Relaxed surfaces of MnCr2S4 (C2/m)

Miller indices refer to the conventional cell with roughly a = 12.9 Å, b = 3.5 Å, c = 6.0 Å, beta = 116.5°. A slab's termination, or an adsorbate's site, needn't be the most stable one. Unless it was free, the lattice is the bulk crystal's, which may come from another functional.

A (20-1) slab (8 Cr, 4 Mn and 16 S atoms), relaxed in r2SCAN+rVV10:
28
Lattice="3.4904 0 0 0 13.0831 0 0 0 22.6949" pbc="T T F"
S 0 2.712 7.13
S 1.745 9.254 7.13
Cr 1.745 1.149 7.645
S 1.745 6.079 7.631
Cr 0 7.691 7.645
S 0 12.62 7.631
Mn 1.745 3.788 8.627
Mn 0 10.33 8.627
S 1.745 1.551 9.887
S 0 8.093 9.887
Cr 1.745 6.472 10.01
Cr 0 13.014 10.01
S 0 4.783 10.289
S 1.745 11.325 10.289
S 1.745 6.54 12.406
S 0 13.082 12.406
Cr 0 4.851 12.685
Cr 1.745 11.393 12.685
S 1.745 3.231 12.807
S 0 9.772 12.807
Mn 1.745 0.993 14.068
Mn 0 7.535 14.068
Cr 1.745 3.632 15.05
Cr 0 10.174 15.05
S 0 5.244 15.064
S 1.745 11.786 15.064
S 0 2.069 15.565
S 1.745 8.611 15.565

A (100) slab (16 Cr, 8 Mn and 32 S atoms), relaxed in r2SCAN+rVV10:
56
Lattice="6.9808 0 0 0 11.8834 0 0 0 25.8578" pbc="T T F"
Mn 0 5.895 7.563
Mn 3.49 11.837 7.563
S 0 2.027 8.61
S 3.49 2.025 8.631
S 0 7.967 8.631
S 3.49 7.969 8.61
S 1.77 5.003 8.749
S 5.211 5.003 8.749
S 1.721 10.945 8.749
S 5.26 10.945 8.749
Cr 1.698 2.923 9.954
Cr 5.283 2.923 9.954
Cr 1.792 8.864 9.954
Cr 5.188 8.864 9.954
Cr 0 0.168 10.053
Cr 3.49 6.11 10.053
Cr 3.49 0.111 10.179
Cr 0 6.053 10.179
S 0 3.982 11.348
S 3.49 3.994 11.288
S 0 9.936 11.288
S 3.49 9.924 11.348
S 1.728 1.047 11.435
S 5.253 1.047 11.435
S 1.763 6.989 11.435
S 5.218 6.989 11.435
Mn 1.793 3.046 12.929
Mn 5.188 3.046 12.929
Mn 1.698 8.988 12.929
Mn 5.283 8.988 12.929
S 1.728 5.046 14.423
S 5.253 5.046 14.423
S 1.763 10.988 14.423
S 5.218 10.988 14.423
S 0 2.111 14.509
S 3.49 8.053 14.509
S 3.49 2.099 14.57
S 0 8.041 14.57
Cr 0 0.04 15.679
Cr 3.49 5.982 15.679
Cr 0 5.925 15.805
Cr 3.49 11.867 15.805
Cr 1.698 3.17 15.904
Cr 5.283 3.17 15.904
Cr 1.792 9.112 15.904
Cr 5.188 9.112 15.904
S 1.77 1.09 17.109
S 5.211 1.09 17.109
S 1.721 7.032 17.109
S 5.26 7.032 17.109
S 0 4.066 17.247
S 3.49 4.068 17.226
S 0 10.009 17.226
S 3.49 10.008 17.247
Mn 0 0.197 18.295
Mn 3.49 6.139 18.295

A (40-1) slab (16 Cr, 8 Mn and 32 S atoms), relaxed in r2SCAN+rVV10:
56
Lattice="6.9808 0 0 -1.7452 10.6911 0 0 0 27.149" pbc="T T F"
S -0.001 2.566 7.299
S 3.489 2.559 7.311
Mn -0.001 0.222 7.5
Cr 1.786 3.952 8.12
Cr 5.193 3.95 8.121
S -0.003 5.551 8.443
S 3.491 5.579 8.469
S 1.763 0.084 9.008
S 5.216 0.084 9.007
Cr 3.489 1.704 9.516
Cr -0.001 1.722 9.654
S 1.763 3.178 10.268
S 5.215 3.176 10.269
Mn 1.729 5.721 10.302
Mn 5.249 5.712 10.307
S 1.744 8.193 10.518
S 5.236 8.19 10.513
Cr -0.006 9.661 11.151
Cr 3.496 9.66 11.15
S -0.001 0.61 11.738
S 3.49 0.603 11.685
S -0.001 5.789 12.222
S 3.491 5.792 12.22
Cr 1.746 7.41 12.782
Cr 5.234 7.412 12.781
S 0.002 8.9 13.408
S 3.488 8.901 13.408
Mn 1.775 0.7 13.575
Mn 5.205 0.701 13.574
S 1.747 3.191 13.741
S 5.234 3.192 13.741
Cr 0.001 4.68 14.368
Cr 3.49 4.682 14.367
S 1.745 6.3 14.929
S 5.236 6.303 14.927
S 0.001 0.791 15.411
S 3.491 0.798 15.464
Cr 1.74 2.432 15.999
Cr 5.242 2.431 15.998
S 0 3.902 16.636
S 3.492 3.899 16.631
Mn -0.014 6.38 16.842
Mn 3.506 6.371 16.847
S 0.02 8.916 16.88
S 3.472 8.914 16.881
Cr 5.236 10.37 17.495
Cr 1.747 10.387 17.633
S 1.764 1.317 18.142
S 5.218 1.316 18.141
S 1.745 6.513 18.68
S 5.238 6.541 18.706
Cr 0.043 8.141 19.028
Cr 3.45 8.14 19.029
Mn 0.001 1.178 19.649
S 1.747 9.533 19.838
S 5.236 9.526 19.85

A (311) slab (20 Cr, 10 Mn and 40 S atoms), relaxed in r2SCAN+rVV10:
70
Lattice="8.3249 0 0 -0.2575 13.7797 0 0 0 23.2904" pbc="T T F"
S 2.48 3.428 7.165
S 2.351 10.318 7.165
S 2.351 6.824 7.251
S 2.223 13.714 7.251
S 5.818 0.035 7.507
Cr 4.067 1.765 7.543
S 5.69 6.925 7.507
Cr 3.938 8.655 7.543
S 5.721 3.402 7.645
Mn 8.14 6.842 7.649
S 5.593 10.292 7.645
Mn 8.011 13.731 7.649
Cr 4.085 5.071 7.673
Cr 3.957 11.961 7.673
S 0.367 1.7 9.342
S 0.218 5.114 9.256
S 0.238 8.59 9.342
S 0.089 12.004 9.256
Mn 6.152 1.776 9.429
Mn 6.024 8.666 9.429
Cr 1.949 3.513 9.467
Cr 1.82 10.403 9.467
Cr 1.883 6.791 9.671
Cr 1.754 13.681 9.671
S 3.584 1.716 9.809
S 3.456 8.606 9.809
S 3.603 5.186 9.913
S 3.474 12.075 9.913
S 6.48 0.023 11.295
S 6.351 6.913 11.295
S 6.469 3.423 11.426
S 6.341 10.313 11.426
Mn 3.935 3.454 11.645
Cr 8.041 5.259 11.562
Mn 3.806 10.344 11.645
Cr 7.912 12.149 11.562
Cr 8.153 1.65 11.728
Cr 8.025 8.54 11.728
S 1.4 3.486 11.864
S 1.271 10.375 11.864
S 1.389 6.886 11.995
S 1.261 13.776 11.995
S 4.267 1.723 13.378
S 4.138 8.613 13.378
S 4.285 5.193 13.482
S 4.156 12.083 13.482
Cr 5.987 0.118 13.619
Cr 5.858 7.007 13.619
Cr 5.92 3.395 13.823
Cr 5.791 10.285 13.823
Mn 1.717 5.133 13.861
S 7.503 5.209 13.949
Mn 1.588 12.023 13.861
S 7.374 12.099 13.949
S 7.652 1.795 14.034
S 7.523 8.685 14.034
Mn 8.055 0.067 15.642
Cr 3.784 1.838 15.618
S 2.148 3.506 15.646
Mn 7.926 6.957 15.642
Cr 3.655 8.727 15.618
S 2.019 10.396 15.646
Cr 3.802 5.144 15.747
Cr 3.674 12.034 15.747
S 2.051 6.874 15.784
S 1.922 13.764 15.784
S 5.518 0.085 16.04
S 5.389 6.975 16.04
S 5.39 3.481 16.125
S 5.261 10.371 16.125

A (40-1) slab (8 Cr, 4 Mn and 16 S atoms), relaxed in r2SCAN+rVV10:
28
Lattice="3.4904 0 0 -1.7452 10.6911 0 0 0 26.6343" pbc="T T F"
S 0 0.963 7.171
Cr 1.745 2.456 7.808
S 0 4.098 7.817
S 0 8.809 8.6
Mn 0 6.242 8.691
Cr 1.745 10.379 9.186
S 1.745 1.313 9.833
S 1.745 6.488 10.396
Cr 0 8.149 10.909
S 1.745 9.613 11.503
Mn 0 1.402 11.685
S 0 3.898 11.86
Cr 1.745 5.366 12.527
S 0 7.01 13.068
S 1.745 1.489 13.564
Cr 0 3.133 14.105
S 1.745 4.6 14.772
Mn 1.745 7.097 14.948
S 1.745 9.577 15.129
Cr 1.745 0.349 15.723
S 0 2.012 16.236
S 0 7.185 16.8
Cr 1.745 8.812 17.446
Mn 1.745 2.261 17.94
S 0 10.38 18.031
S 1.745 4.402 18.82
Cr 0 6.044 18.826
S 1.745 7.538 19.461

A (001) slab (4 Cr, 2 Mn and 8 S atoms), relaxed in r2SCAN+rVV10:
14
Lattice="3.4904 0 0 -1.7452 6.4725 0 0 0 25.3096" pbc="T T F"
S 1.745 3.265 7.006
Cr 0 2.905 8.387
S 0 4.818 9.843
S 1.745 1.934 9.984
Mn 0 0.225 10.241
Cr 1.745 3.946 11.36
S 1.745 6.015 12.574
S 0 3.112 12.735
Cr 0 5.181 13.949
Mn 0 2.429 15.068
S 1.745 0.72 15.324
S 1.745 4.308 15.465
Cr 1.745 6.222 16.921
S 0 5.861 18.302

A (20-1) slab (12 Cr, 6 Mn and 24 S atoms), relaxed in r2SCAN+rVV10 with the first 14 atoms held:
42
Lattice="3.4904 0 0 0 13.0831 0 0 0 27.9529" pbc="T T F"
S 0 0.008 12.398
S 1.745 6.549 12.398
Cr 0 4.851 12.713
Cr 1.745 11.392 12.713
S 1.745 3.256 12.897
S 0 9.798 12.897
Mn 1.745 1.007 13.976
Mn 0 7.549 13.976
S 0 5.3 15.056
S 1.745 11.842 15.056
Cr 1.745 3.706 15.24
Cr 0 10.247 15.24
S 0 2.007 15.555
S 1.745 8.548 15.555
S 0 2.711 7.133
S 1.745 9.253 7.133
Cr 1.745 1.148 7.647
S 1.745 6.076 7.629
Cr 0 7.69 7.647
S 0 12.618 7.629
Mn 1.745 3.787 8.635
Mn 0 10.328 8.635
S 1.745 1.55 9.888
S 0 8.092 9.888
Cr 1.745 6.469 10.001
Cr 0 13.011 10.001
S 0 4.781 10.296
S 1.745 11.323 10.296
S 1.745 3.775 17.657
S 0 10.316 17.657
Cr 0 2.087 17.952
Cr 1.745 8.629 17.952
S 1.745 0.465 18.065
S 0 7.006 18.065
Mn 0 4.769 19.318
Mn 1.745 11.311 19.318
Cr 1.745 0.866 20.306
S 0 2.48 20.324
Cr 0 7.408 20.306
S 1.745 9.021 20.324
S 1.745 5.845 20.82
S 0 12.387 20.82
